Relaxed structures from a DFT study of interstitial H near the interface of Si4O5N2 on Si(001)

They can include metastable forms and reference structures, such as a clean host or a free molecule. Learned potentials proposed many of the starting structures, and made any amorphous part.

A periodic cell (H7N22O54Si154, net moment 1 μB), relaxed in r2SCAN:
237
Lattice="11.5491 0 0 0 11.5491 0 -0.5436 -0.5228 28.8671" pbc="T T T"
O 10.911 7.288 0.161
O 3.304 11.325 0.323
O 0.396 11.352 0.299
Si 10.301 11.417 0.5
Si 9.297 3.842 0.565
O 5.15 6.024 0.591
Si 4.947 11.253 0.624
Si 2.195 3.559 0.654
Si 4.573 7.535 0.652
Si 5.194 3.283 0.824
Si 9.467 7.446 1.002
Si 2.272 7.588 1.011
Si 1.846 11.352 1.119
Si 9.56 1.789 1.809
O 5.551 8.071 1.841
Si 5.47 5.235 2.036
Si 1.792 5.527 2.02
Si 9.552 9.578 1.959
Si 5.485 1.457 2.134
Si 1.837 1.828 2.232
Si 9.377 5.514 2.225
Si 5.533 9.664 2.286
Si 1.817 9.423 2.376
Si 7.583 1.721 3.261
Si 11.352 1.86 3.409
Si 7.389 5.603 3.415
Si 11.402 5.559 3.425
Si 7.616 9.652 3.388
Si 3.648 5.561 3.504
Si 11.338 9.455 3.511
Si 3.696 1.725 3.63
Si 3.687 9.567 3.738
Si 7.494 3.65 4.734
Si 7.496 7.61 4.703
Si 7.581 -0.065 4.817
Si 11.353 7.499 4.81
Si 11.361 11.449 4.78
Si 3.697 3.687 4.914
Si 11.376 3.704 4.857
Si 3.696 7.514 4.872
Si 3.639 11.449 5.051
Si 9.405 7.534 6.135
Si 9.476 -0.104 6.191
Si 1.743 3.684 6.235
Si 5.641 3.674 6.215
Si 9.413 3.702 6.161
Si 1.732 7.535 6.185
Si 5.638 7.558 6.183
Si 5.656 11.429 6.22
Si 1.663 -0.112 6.252
Si 9.417 5.631 7.539
Si 1.704 9.477 7.533
Si 5.615 9.485 7.55
Si 9.443 9.481 7.508
Si 1.721 1.783 7.612
Si 5.624 1.769 7.594
Si 9.453 1.796 7.57
Si 1.741 5.63 7.576
Si 5.646 5.629 7.551
Si 3.677 1.757 8.921
Si 7.536 1.764 8.943
Si 3.694 5.637 8.914
Si 7.532 5.634 8.947
Si 11.351 5.634 8.926
Si 3.644 9.502 8.866
Si 7.537 9.495 8.906
Si 11.354 9.488 8.905
Si 11.362 1.783 8.96
Si 3.657 7.603 10.248
Si -0.178 -0.157 10.313
Si 3.653 -0.165 10.284
Si 7.524 -0.155 10.318
Si -0.177 3.7 10.297
Si 3.682 3.682 10.26
Si 7.52 3.687 10.276
Si -0.176 7.589 10.274
Si 7.533 7.587 10.276
Si 9.434 3.65 11.62
Si 1.77 3.664 11.638
Si 5.595 3.691 11.628
Si 9.461 7.612 11.632
Si 5.582 7.668 11.598
Si 1.758 -0.164 11.691
Si 5.563 -0.155 11.656
Si 9.453 -0.149 11.685
Si 1.747 7.568 11.654
Si 9.486 5.616 12.85
Si 5.537 5.708 12.838
Si 5.556 1.761 13.014
Si 1.761 5.593 12.963
Si 1.736 1.764 13.066
Si 9.438 1.768 13.058
Si 1.799 9.467 13.083
Si 5.62 9.528 13.101
Si 9.45 9.499 13.08
Si 7.512 5.787 14.037
Si -0.203 5.446 14.249
Si 3.701 5.685 14.306
Si -0.197 1.708 14.447
Si 7.471 1.724 14.381
Si 3.669 1.813 14.438
Si -0.154 9.425 14.412
Si 3.72 9.466 14.513
Si 7.554 9.627 14.516
Si 7.276 3.866 15.261
Si -0.12 7.36 15.53
Si 7.533 7.552 15.595
Si 3.62 3.817 15.738
Si -0.19 -0.23 15.823
Si 3.738 -0.107 15.813
Si 3.745 7.492 15.866
Si -0.269 3.5 15.981
Si 7.613 -0.015 16.061
Si 9.007 3.869 16.718
Si 5.61 4.456 16.805
Si 9.492 7.079 16.781
Si 1.701 6.913 16.927
Si 1.756 0.165 17.025
Si 5.78 6.806 16.95
H 1.802 1.661 17.052
Si 1.757 4.431 17.076
Si 5.572 -0.046 17.316
H -0.218 2.697 17.298
N 9.274 5.418 17.408
Si 9.661 -0.055 17.49
O 8.277 2.76 17.762
O 1.364 7.875 18.223
O 5.353 10.107 18.216
O 6.027 3.954 18.348
N 5.637 1.342 18.433
N 9.77 7.613 18.427
O 9.46 10.198 18.447
O 6.275 6.975 18.512
O 10.172 1.078 18.587
Si 6.887 2.596 18.606
O 2.015 3.739 18.554
Si 9.685 5.984 18.95
Si 1.834 -0.055 19.36
Si 9.381 8.918 19.43
O 11.117 5.419 19.459
N 3.55 -0.108 19.623
O 3.406 8.663 19.577
Si 4.419 9.936 19.561
Si 1.795 8.379 19.691
Si 4.529 1.316 19.798
N 1.029 1.492 19.936
Si 7.125 7.051 19.893
Si 1.918 3.042 20.023
N 7.793 8.651 20.025
Si 10.852 1.317 20.056
O 7.397 2.316 20.108
N 8.468 5.905 20.127
N 1.174 9.993 20.06
N 3.473 2.518 20.576
O 1.338 7.097 20.667
O 7.553 -0.307 20.804
Si 0.431 5.693 20.814
O 10.364 9.026 20.771
O 5.407 9.7 20.819
O 10.138 2.506 20.905
H 6.128 6.821 20.939
O 10.608 0 20.956
O 1.315 4.291 20.974
Si 7.012 9.739 21.074
Si 7.042 1.18 21.235
Si -0.107 10.19 21.196
N 5.361 1.155 21.349
Si 9.001 5.64 21.735
N 10.738 5.866 22.028
H 2.893 0.517 22.095
Si 3.872 1.608 22.079
O 8.609 4.154 22.238
Si 9.243 2.672 22.271
O 7.989 1.647 22.458
O 8.091 6.697 22.558
O 7.314 9.274 22.61
O 0.548 10.351 22.682
Si 7.225 7.819 23.323
O 5.636 7.432 23.37
O 3.942 2.047 23.65
O 10.169 2.451 23.567
H 1.238 4.718 23.739
Si 10.954 6.164 23.717
O 10.799 7.75 24.068
Si 1.009 10.887 24.169
H 7.069 4.383 24.333
N 0.855 5.463 24.306
O 3.223 8.096 24.34
O 2.516 -0.071 24.377
O 9.641 5.538 24.459
O 0.054 0.556 24.62
Si 4.703 7.516 24.69
Si 3.58 1.04 24.919
Si 10.488 1.671 24.942
N 7.832 7.751 24.924
N 0.875 9.487 25.139
N 7.104 4.954 25.167
Si 8.379 6.087 25.32
Si 10.902 8.756 25.344
O 4.917 0.274 25.422
O 4.595 6.031 25.373
O 9.786 9.918 25.43
Si 2.193 8.503 25.55
O 9.209 0.926 25.603
N 5.375 8.623 25.823
O 11.008 2.785 25.977
Si 1.344 5.548 25.962
Si 7.057 8.834 26.038
N 7.271 10.556 26.025
O 3.028 1.95 26.138
Si 5.727 5.147 26.165
O 1.806 7.075 26.217
Si 8.899 11.019 26.242
O 2.472 4.468 26.39
Si 5.932 -0.077 26.656
O 10.874 7.913 26.719
O 2.956 9.379 26.662
N 5.093 3.674 26.792
N 8.864 6.154 26.945
Si 3.399 3.288 27.014
N 0.001 5.255 27.007
Si 4.453 9.105 27.176
O 6.491 1.302 27.302
Si -0.396 3.616 27.348
O 6.288 6.037 27.415
Si 10.454 6.509 27.424
O 7.451 8.383 27.555
O 9.226 11.013 27.835
Si 6.077 2.756 27.927
Si 7.621 6.796 27.949
N 5.099 10.543 27.882
O 0.72 2.832 28.203
O 4.378 7.891 28.224
O 9.884 3.594 28.316
O 7.428 3.453 28.478
H 1.206 7.31 28.524
N 3.188 2.989 28.729

A periodic cell (H7N22O54Si154, net moment 1 μB), relaxed in r2SCAN:
237
Lattice="11.5491 0 0 0 11.5491 0 -0.5436 -0.5228 28.8671" pbc="T T T"
O 10.903 7.291 0.177
O 3.296 11.328 0.328
O 0.387 11.352 0.308
Si 10.293 11.405 0.528
Si 9.293 3.838 0.553
O 5.134 6.031 0.584
Si 4.562 7.545 0.648
Si 4.94 11.265 0.62
Si 2.187 3.56 0.655
Si 5.184 3.285 0.821
Si 9.46 7.451 1.017
Si 2.265 7.593 1.017
Si 1.839 11.355 1.125
Si 9.559 1.791 1.812
O 5.558 8.079 1.824
Si 5.465 5.241 2.026
Si 1.794 5.529 2.021
Si 9.555 9.576 1.982
Si 5.485 1.463 2.133
Si 1.836 1.831 2.233
Si 9.383 5.508 2.22
Si 5.539 9.67 2.275
Si 1.819 9.427 2.381
Si 7.583 1.723 3.26
Si 11.353 1.862 3.41
Si 7.39 5.601 3.405
Si 11.406 5.559 3.423
Si 7.614 9.654 3.393
Si 3.651 5.565 3.502
Si 11.345 9.455 3.523
Si 3.698 1.728 3.628
Si 3.696 9.571 3.733
Si 7.499 3.652 4.728
Si 7.503 7.607 4.697
Si 7.586 -0.062 4.817
Si 11.364 7.497 4.811
Si 11.371 11.453 4.782
Si 3.705 3.691 4.91
Si 11.385 3.705 4.855
Si 3.706 7.519 4.868
Si 3.649 11.451 5.048
Si 9.414 7.534 6.127
Si 9.485 -0.101 6.186
Si 1.753 3.686 6.23
Si 5.65 3.676 6.21
Si 9.421 3.704 6.152
Si 1.745 7.537 6.182
Si 5.649 7.559 6.179
Si 5.665 11.432 6.221
Si 1.676 -0.109 6.251
Si 5.659 5.63 7.545
Si 9.432 5.631 7.528
Si 1.72 9.479 7.531
Si 5.631 9.485 7.548
Si 9.458 9.482 7.497
Si 1.737 1.787 7.609
Si 5.637 1.774 7.591
Si 9.468 1.8 7.561
Si 1.757 5.631 7.57
Si 3.692 1.763 8.919
Si 7.554 1.77 8.933
Si 3.709 5.638 8.906
Si 7.551 5.634 8.934
Si 11.366 5.635 8.915
Si 3.661 9.501 8.866
Si 7.559 9.496 8.899
Si 11.367 9.49 8.895
Si 11.377 1.788 8.951
Si 3.675 7.598 10.246
Si -0.161 -0.154 10.302
Si 3.677 -0.16 10.278
Si 7.549 -0.149 10.304
Si -0.157 3.704 10.289
Si 3.701 3.689 10.257
Si 7.548 3.691 10.265
Si -0.161 7.59 10.26
Si 7.56 7.584 10.261
Si 5.595 -0.152 11.642
Si 1.788 3.671 11.634
Si 5.624 3.699 11.611
Si 9.459 3.658 11.616
Si 1.757 7.564 11.642
Si 9.483 7.606 11.623
Si 5.613 7.662 11.58
Si 1.777 -0.162 11.676
Si 9.475 -0.14 11.677
Si 5.584 5.707 12.83
Si 9.513 5.62 12.855
Si 5.597 1.771 12.989
Si 1.77 5.6 12.963
Si 1.764 1.763 13.052
Si 9.469 1.778 13.056
Si 1.814 9.468 13.061
Si 5.65 9.52 13.073
Si 9.463 9.501 13.056
Si 7.55 5.782 14.055
Si -0.187 5.453 14.281
Si 3.734 5.691 14.27
Si -0.159 1.741 14.449
Si 3.711 1.805 14.402
Si 7.499 1.751 14.371
Si -0.145 9.439 14.381
Si 3.749 9.454 14.47
Si 7.573 9.618 14.497
Si 7.357 3.872 15.311
Si -0.105 7.403 15.537
Si 7.575 7.555 15.607
Si 3.656 3.809 15.678
Si -0.196 -0.217 15.79
Si 3.785 -0.124 15.759
Si 3.79 7.494 15.835
Si -0.235 3.622 15.89
Si 7.61 -0.01 16.011
Si 9.067 3.867 16.808
Si 5.618 4.458 16.79
Si 9.53 7.096 16.819
Si 1.746 6.876 16.854
Si 1.789 0.048 16.953
Si 1.81 4.451 17.009
Si 5.816 6.809 16.951
H 1.833 1.547 17.141
Si 5.597 -0.088 17.298
Si 9.62 -0.055 17.427
N 9.329 5.439 17.455
O 8.243 2.817 17.847
O 5.476 10.023 18.165
O 5.943 3.939 18.346
O 1.471 7.598 18.296
N 5.606 1.306 18.411
O 9.421 10.198 18.379
O 10.042 1.098 18.52
H 0.625 2.264 18.473
O 6.323 6.987 18.511
N 9.824 7.64 18.463
Si 6.819 2.6 18.63
O 2.287 4.073 18.555
Si 9.737 6.013 18.997
Si 1.935 11.132 19.219
Si 9.399 8.967 19.424
N 3.626 -0.29 19.525
N 0.525 2.415 19.472
O 11.164 5.46 19.532
O 3.543 8.501 19.522
Si 4.536 9.797 19.503
Si 4.436 1.225 19.735
Si 1.935 8.188 19.715
Si 10.731 1.504 19.948
Si 1.904 3.314 19.95
Si 7.16 7.071 19.902
N 1.288 9.743 20.044
N 8.496 5.922 20.15
N 7.834 8.67 20.05
O 7.245 2.341 20.16
N 3.278 2.385 20.488
O 11.081 0.162 20.77
O 1.407 7.073 20.806
O 10.34 9.223 20.762
O 5.463 9.635 20.812
O 7.53 -0.263 20.877
Si 0.448 5.731 20.903
H 6.154 6.839 20.938
O 9.837 2.369 20.977
O 1.445 4.432 21.084
Si 7.053 9.749 21.108
Si 0.035 10.223 21.119
N 5.217 1.101 21.309
Si 6.896 1.196 21.276
Si 8.985 5.646 21.769
Si 3.713 1.534 22.017
H 2.753 0.425 22.055
N 10.719 5.864 22.075
O 8.531 4.188 22.296
Si 9.041 2.66 22.356
O 7.725 1.719 22.565
O 8.09 6.723 22.581
O 7.335 9.292 22.648
O 0.59 10.346 22.646
Si 7.218 7.834 23.349
O 5.626 7.456 23.377
O 3.825 2.015 23.576
O 10.007 2.424 23.616
H 1.324 4.842 23.712
Si 10.93 6.163 23.759
O 10.752 7.749 24.092
Si 0.984 10.883 24.148
H 7.051 4.396 24.347
N 0.838 5.473 24.335
O 3.2 8.101 24.342
O 2.484 -0.082 24.402
O 9.625 5.531 24.503
O 0.002 0.549 24.557
Si 4.684 7.53 24.692
Si 3.545 1.05 24.897
Si 10.454 1.659 24.959
N 7.809 7.754 24.954
N 0.843 9.488 25.128
N 7.086 4.961 25.185
Si 8.358 6.092 25.347
O 4.9 0.31 25.398
O 4.58 6.043 25.375
Si 10.874 8.759 25.36
Si 2.168 8.515 25.549
O 9.759 9.919 25.456
O 9.213 0.926 25.694
N 5.349 8.639 25.827
O 11.039 2.78 25.956
Si 1.334 5.564 25.984
N 7.247 10.564 26.032
O 3.012 1.977 26.112
Si 7.029 8.843 26.057
Si 5.709 5.161 26.176
O 1.797 7.092 26.238
Si 8.875 11.009 26.283
O 2.464 4.491 26.415
Si 5.906 -0.057 26.64
O 10.862 7.917 26.737
O 2.927 9.404 26.654
N 5.079 3.686 26.796
Si 3.387 3.297 27.014
N -0.019 5.259 27.013
N 8.844 6.165 26.972
Si 4.421 9.126 27.172
O 6.476 1.316 27.291
Si -0.404 3.611 27.334
O 6.268 6.052 27.426
Si 10.438 6.513 27.44
O 7.419 8.396 27.577
Si 6.063 2.765 27.925
N 5.071 10.566 27.869
O 9.186 10.965 27.876
Si 7.599 6.81 27.97
O 0.704 2.839 28.209
O 4.346 7.913 28.221
O 9.856 3.562 28.272
O 7.407 3.462 28.492
H 1.196 7.316 28.533
N 3.177 2.982 28.726

A periodic cell (H7N22O54Si154, charge +1), relaxed in r2SCAN:
237
Lattice="11.5491 0 0 0 11.5491 0 -0.5436 -0.5228 28.8671" pbc="T T T"
O 10.899 7.307 0.191
O 0.369 11.348 0.304
O 3.276 11.315 0.309
Si 10.277 11.388 0.542
Si 9.283 3.833 0.584
O 5.118 6.023 0.578
Si 4.549 7.539 0.633
Si 4.921 11.252 0.601
Si 2.195 3.551 0.665
Si 5.198 3.278 0.833
Si 9.449 7.45 1.024
Si 2.256 7.588 1.023
Si 1.824 11.348 1.118
Si 9.55 1.781 1.822
O 5.568 8.084 1.784
Si 5.457 5.244 2.025
Si 1.784 5.524 2.023
Si 9.54 9.57 1.998
Si 5.477 1.447 2.129
Si 1.828 1.821 2.235
Si 9.357 5.512 2.237
Si 5.529 9.667 2.259
Si 1.806 9.424 2.382
Si 7.572 1.719 3.264
Si 11.346 1.859 3.414
Si 7.369 5.613 3.417
Si 11.393 5.559 3.424
Si 7.596 9.658 3.397
Si 3.642 5.565 3.502
Si 11.336 9.454 3.531
Si 3.693 1.723 3.627
Si 3.69 9.569 3.724
Si 7.486 3.655 4.728
Si 7.488 7.616 4.706
Si 7.576 -0.059 4.824
Si 11.354 7.495 4.815
Si 11.364 11.453 4.787
Si 3.698 3.69 4.907
Si 11.375 3.707 4.856
Si 3.698 7.52 4.867
Si 3.645 11.447 5.046
Si 9.404 7.54 6.131
Si 5.656 -0.111 6.226
Si 9.478 -0.097 6.19
Si 1.746 3.692 6.228
Si 5.64 3.682 6.212
Si 9.41 3.71 6.153
Si 1.737 7.543 6.181
Si 5.636 7.568 6.185
Si 1.672 -0.106 6.251
Si 5.651 5.638 7.547
Si 9.42 5.638 7.532
Si 1.715 9.485 7.532
Si 9.451 9.488 7.501
Si 1.732 1.794 7.607
Si 5.63 1.783 7.593
Si 9.46 1.807 7.561
Si 1.749 5.639 7.568
Si 5.622 9.493 7.554
Si 3.685 1.777 8.92
Si 7.548 1.781 8.934
Si 11.372 1.8 8.949
Si 7.538 5.645 8.942
Si 11.359 5.647 8.913
Si 3.7 5.652 8.904
Si 3.654 9.513 8.87
Si 7.552 9.506 8.902
Si 11.363 9.5 8.897
Si 3.67 7.61 10.247
Si -0.165 -0.141 10.299
Si 3.673 -0.145 10.277
Si 7.544 -0.137 10.304
Si -0.162 3.717 10.286
Si 3.692 3.707 10.254
Si 7.538 3.7 10.271
Si -0.165 7.601 10.262
Si 7.551 7.6 10.27
Si 5.59 -0.136 11.642
Si 1.782 3.691 11.632
Si 5.61 3.715 11.614
Si 9.456 3.68 11.615
Si 1.755 7.575 11.644
Si 9.48 7.623 11.626
Si 5.602 7.681 11.589
Si 1.773 -0.144 11.673
Si 9.471 -0.122 11.674
Si 5.591 5.724 12.834
Si 9.515 5.64 12.86
Si 1.758 1.784 13.046
Si 5.573 1.786 12.989
Si 9.459 1.799 13.047
Si 1.775 5.615 12.971
Si 1.814 9.485 13.053
Si 5.635 9.546 13.081
Si 9.459 9.523 13.056
Si 7.556 5.816 14.065
Si -0.184 5.487 14.288
Si 3.747 5.698 14.271
Si -0.165 1.778 14.436
Si 3.69 1.808 14.418
Si 7.483 1.801 14.35
Si -0.138 9.463 14.371
Si 3.73 9.474 14.485
Si 7.564 9.64 14.492
Si 7.372 3.909 15.324
Si -0.082 7.44 15.546
Si 7.592 7.589 15.624
Si 3.689 3.813 15.682
Si -0.218 -0.182 15.767
Si 3.728 -0.115 15.809
Si 3.814 7.506 15.829
Si -0.222 3.651 15.888
Si 7.559 0.043 15.964
Si 9.084 3.915 16.82
Si 5.639 4.472 16.814
Si 1.782 6.865 16.827
Si 9.563 7.149 16.83
Si 1.715 0.131 17.009
Si 1.848 4.465 16.986
Si 5.834 6.823 16.958
Si 5.572 -0.054 17.297
Si 9.558 -0.037 17.334
H 1.787 1.594 17.334
N 9.375 5.49 17.471
O 8.284 2.834 17.865
O 5.452 10.09 18.214
O 9.234 10.175 18.191
O 1.541 7.476 18.33
N 5.568 1.335 18.41
O 5.98 3.949 18.374
O 10.065 0.98 18.544
O 6.343 7.001 18.518
N 9.883 7.703 18.492
Si 6.843 2.598 18.634
H 0.062 3.194 18.632
O 2.309 4.167 18.565
Si 9.784 6.071 19.009
Si 1.849 11.027 19.248
N 0.419 2.651 19.413
Si 9.348 9.064 19.35
O 3.616 8.457 19.504
Si 4.518 9.816 19.536
N 3.521 -0.284 19.561
O -0.35 5.494 19.561
Si 4.385 1.243 19.713
Si 2.038 8.061 19.728
Si 10.895 1.452 19.836
Si 1.9 3.376 19.929
Si 7.187 7.077 19.902
O 7.32 2.267 20.136
N 8.533 5.954 20.142
N 7.844 8.686 20.052
N 1.372 9.586 20.069
O 0.451 0.202 20.25
N 3.174 2.339 20.468
O 10.279 9.654 20.62
O 5.437 9.661 20.849
O 7.499 -0.296 20.948
Si 0.48 5.73 20.948
H 6.187 6.858 20.946
O 1.487 7.031 20.867
O 9.996 1.699 21.148
O 1.489 4.447 21.12
Si 7.036 9.714 21.143
Si 0.164 10.239 21.064
N 5.191 1.162 21.269
Si 6.884 1.18 21.279
Si 9.038 5.573 21.735
Si 3.687 1.531 22.017
O 8.821 3.996 21.991
H 2.783 0.381 22.067
N 10.745 5.896 22.089
Si 9.14 2.459 22.334
O 7.71 1.711 22.569
O 8.04 6.508 22.612
O 7.343 9.154 22.636
O 0.483 10.545 22.605
Si 7.203 7.694 23.337
O 5.605 7.36 23.357
O 3.805 2.018 23.568
O 9.999 2.372 23.674
H 1.392 4.909 23.707
Si 10.923 6.124 23.789
O 10.698 7.704 24.125
Si 0.958 10.914 24.173
O 3.194 8.045 24.302
O 2.465 -0.071 24.38
H 7.091 4.242 24.45
N 0.833 5.444 24.358
O 9.618 5.446 24.492
O -0.004 0.546 24.678
Si 4.674 7.473 24.681
Si 3.534 1.05 24.898
N 7.79 7.678 24.94
Si 10.424 1.647 25.046
N 0.833 9.451 25.035
N 7.094 4.899 25.215
O 4.888 0.298 25.376
O 4.583 5.998 25.384
Si 8.366 6.031 25.358
Si 10.861 8.743 25.364
Si 2.166 8.492 25.5
O 9.752 9.905 25.459
O 9.177 0.902 25.744
N 5.333 8.602 25.797
O 10.968 2.797 26.016
Si 1.343 5.555 26.004
Si 7.014 8.8 26.027
N 7.228 10.527 26.007
O 3.001 1.971 26.111
Si 5.711 5.123 26.194
O 1.803 7.09 26.227
Si 8.847 10.971 26.304
O 2.475 4.487 26.436
Si 5.891 -0.087 26.623
O 2.918 9.411 26.583
N 5.08 3.651 26.806
O 10.884 7.932 26.756
Si 3.388 3.281 27.031
N -0.008 5.271 27.031
N 8.864 6.157 26.973
Si 4.398 9.104 27.139
O 6.462 1.278 27.285
Si -0.403 3.632 27.384
O 6.276 6.028 27.431
Si 10.45 6.526 27.459
O 7.412 8.373 27.549
N 5.048 10.539 27.844
Si 6.073 2.73 27.93
O 9.149 10.911 27.893
Si 7.606 6.797 27.967
O 0.728 2.837 28.203
O 4.295 7.889 28.181
O 9.901 3.623 28.377
O 7.441 3.414 28.454
H 1.192 7.315 28.536
N 3.187 2.963 28.739

A periodic cell (H7N22O54Si154, net moment 1 μB), relaxed in r2SCAN:
237
Lattice="11.5491 0 0 0 11.5491 0 -0.5436 -0.5228 28.8671" pbc="T T T"
O 10.909 7.291 0.167
O 0.393 11.347 0.302
O 3.301 11.321 0.327
Si 10.299 11.413 0.506
Si 9.296 3.84 0.569
O 5.145 6.022 0.591
Si 4.944 11.251 0.625
Si 2.192 3.555 0.655
Si 4.569 7.534 0.652
Si 5.191 3.28 0.825
Si 9.465 7.446 1.008
Si 2.27 7.585 1.016
Si 1.843 11.348 1.123
Si 9.562 1.786 1.814
O 5.556 8.07 1.835
Si 5.468 5.233 2.035
Si 1.791 5.522 2.024
Si 9.552 9.576 1.967
Si 5.485 1.455 2.135
Si 1.836 1.824 2.233
Si 9.378 5.512 2.229
Si 5.535 9.66 2.285
Si 1.817 9.419 2.38
Si 7.583 1.716 3.264
Si 11.354 1.853 3.416
Si 7.388 5.599 3.416
Si 11.403 5.554 3.43
Si 7.615 9.648 3.392
Si 3.648 5.556 3.506
Si 11.339 9.45 3.519
Si 3.696 1.72 3.631
Si 3.689 9.561 3.738
Si 7.496 3.645 4.734
Si 7.498 7.604 4.705
Si 7.584 -0.07 4.82
Si 11.357 7.494 4.817
Si 11.366 11.442 4.79
Si 3.699 3.682 4.915
Si 11.379 3.698 4.862
Si 3.699 7.509 4.875
Si 3.643 11.443 5.052
Si 9.407 7.527 6.138
Si 9.478 -0.111 6.196
Si 1.748 3.678 6.239
Si 5.644 3.667 6.216
Si 9.414 3.696 6.164
Si 1.739 7.53 6.192
Si 5.641 7.551 6.186
Si 5.659 11.423 6.222
Si 1.673 11.428 6.261
Si 9.42 5.624 7.542
Si 1.719 9.468 7.548
Si 9.447 9.473 7.513
Si 1.729 1.777 7.617
Si 5.629 1.763 7.595
Si 9.456 1.789 7.572
Si 1.749 5.623 7.582
Si 5.651 5.621 7.553
Si 5.621 9.478 7.551
Si 3.686 1.751 8.926
Si 7.539 1.756 8.945
Si 3.703 5.628 8.92
Si 11.356 5.627 8.926
Si 3.665 9.489 8.886
Si 7.538 9.486 8.912
Si 11.361 9.481 8.907
Si 11.367 1.776 8.96
Si 7.535 5.625 8.951
Si -0.171 -0.164 10.314
Si 3.672 -0.166 10.292
Si 7.527 -0.163 10.321
Si -0.17 3.693 10.295
Si 3.694 3.675 10.268
Si 7.526 3.678 10.279
Si -0.171 7.581 10.273
Si 3.68 7.583 10.269
Si 7.533 7.578 10.281
Si 9.441 3.643 11.618
Si 1.777 3.659 11.636
Si 5.607 3.681 11.64
Si 1.756 7.56 11.649
Si 5.604 7.636 11.637
Si 9.462 7.607 11.626
Si 1.77 -0.172 11.685
Si 5.577 -0.154 11.677
Si 9.457 -0.159 11.682
Si 9.488 5.616 12.836
Si 5.576 5.666 12.896
Si 5.588 1.771 13.042
Si 1.776 5.593 12.956
Si 1.759 1.753 13.057
Si 9.449 1.758 13.053
Si 1.799 9.46 13.076
Si 5.612 9.519 13.11
Si 9.444 9.492 13.076
Si 7.57 5.736 14.108
Si -0.2 5.465 14.224
Si 3.703 5.671 14.319
Si -0.178 1.697 14.427
Si 7.513 1.737 14.418
Si 3.683 1.813 14.443
Si -0.156 9.422 14.399
Si 3.705 9.451 14.522
Si 7.545 9.623 14.509
Si 7.371 3.839 15.39
Si -0.134 7.37 15.533
Si 7.515 7.555 15.589
Si -0.206 -0.239 15.814
Si 3.712 -0.112 15.81
Si -0.241 3.632 15.76
Si 3.624 3.807 15.753
Si 3.722 7.475 15.881
Si 7.598 -0.03 16.055
Si 5.622 4.458 16.822
Si 9.463 7.087 16.761
Si 1.672 6.877 16.938
Si 1.727 0.168 17.026
H 1.717 1.667 17.038
Si 1.704 4.369 17.048
Si 5.768 6.808 16.955
Si 5.545 -0.059 17.305
Si 9.446 3.737 17.26
N 9.273 5.449 17.408
Si 9.635 -0.06 17.47
O 8.12 2.676 17.561
O 5.342 10.107 18.225
O 1.36 7.822 18.253
N 5.578 1.341 18.405
O 6.004 3.954 18.377
N 9.733 7.663 18.396
O 10.175 1.091 18.538
H 10.15 3.488 18.537
O 1.941 3.701 18.539
O 6.27 6.981 18.513
O 9.413 10.235 18.47
Si 6.832 2.568 18.566
Si 9.693 6.048 18.949
Si 1.812 -0.061 19.361
Si 9.348 8.94 19.428
O 11.149 5.551 19.456
N 3.526 -0.109 19.624
O 3.401 8.665 19.576
Si 4.405 9.941 19.568
Si 1.794 8.371 19.705
Si 4.492 1.324 19.781
N 1.005 1.481 19.938
Si 7.117 7.056 19.897
Si 10.828 1.314 20.032
O 7.427 2.276 20.035
Si 1.879 3.037 20.021
N 7.767 8.66 20.035
N 8.481 5.935 20.128
N 1.159 9.984 20.056
N 3.439 2.523 20.567
O 1.365 7.118 20.725
O 7.538 -0.308 20.813
Si 0.438 5.726 20.83
O 10.344 9.018 20.764
O 5.384 9.715 20.835
O 10.575 -0.016 20.908
O 10.13 2.488 20.913
H 6.123 6.807 20.941
O 1.291 4.299 20.963
Si 6.99 9.743 21.088
Si 7.036 1.189 21.202
Si -0.13 10.187 21.183
N 5.354 1.191 21.314
Si 9.005 5.655 21.734
N 10.738 5.874 22.039
H 2.908 0.513 22.092
Si 3.867 1.62 22.069
O 8.608 4.165 22.222
Si 9.229 2.679 22.268
O 7.96 1.673 22.435
O 8.089 6.702 22.564
O 7.297 9.277 22.623
O 0.518 10.37 22.671
Si 7.218 7.819 23.329
O 5.631 7.425 23.374
O 3.942 2.052 23.642
O 10.137 2.455 23.576
H 1.23 4.713 23.748
Si 10.948 6.163 23.727
O 10.79 7.748 24.081
Si 0.993 10.896 24.16
H 7.064 4.384 24.341
N 0.851 5.462 24.313
O 3.218 8.097 24.338
O 2.5 -0.058 24.365
O 9.635 5.535 24.466
O 0.038 0.562 24.618
Si 4.696 7.515 24.692
Si 3.572 1.045 24.911
Si 10.472 1.676 24.947
N 7.825 7.752 24.93
N 0.868 9.493 25.128
N 7.099 4.956 25.174
Si 8.374 6.089 25.325
Si 10.896 8.761 25.35
O 4.904 0.274 25.419
O 4.589 6.032 25.381
O 9.779 9.922 25.436
Si 2.186 8.509 25.543
O 9.199 0.929 25.617
N 5.367 8.624 25.825
O 11.001 2.791 25.978
Si 1.341 5.554 25.967
Si 7.048 8.835 26.043
N 7.263 10.557 26.027
O 3.022 1.958 26.129
Si 5.723 5.149 26.172
O 1.799 7.083 26.215
Si 8.89 11.02 26.25
O 2.47 4.476 26.399
Si 5.921 -0.076 26.653
O 10.873 7.922 26.728
O 2.948 9.386 26.656
N 5.09 3.676 26.796
Si 3.396 3.29 27.014
N -0.003 5.261 27.011
N 8.861 6.16 26.95
Si 4.442 9.107 27.175
O 6.482 1.303 27.299
Si -0.4 3.621 27.35
O 6.285 6.038 27.422
Si 10.452 6.516 27.429
O 7.443 8.386 27.561
O 9.217 11.008 27.843
Si 6.073 2.756 27.929
N 5.09 10.544 27.881
Si 7.618 6.799 27.955
O 0.716 2.834 28.203
O 4.363 7.892 28.221
O 9.882 3.597 28.32
O 7.426 3.447 28.482
H 1.206 7.306 28.528
N 3.185 2.984 28.73
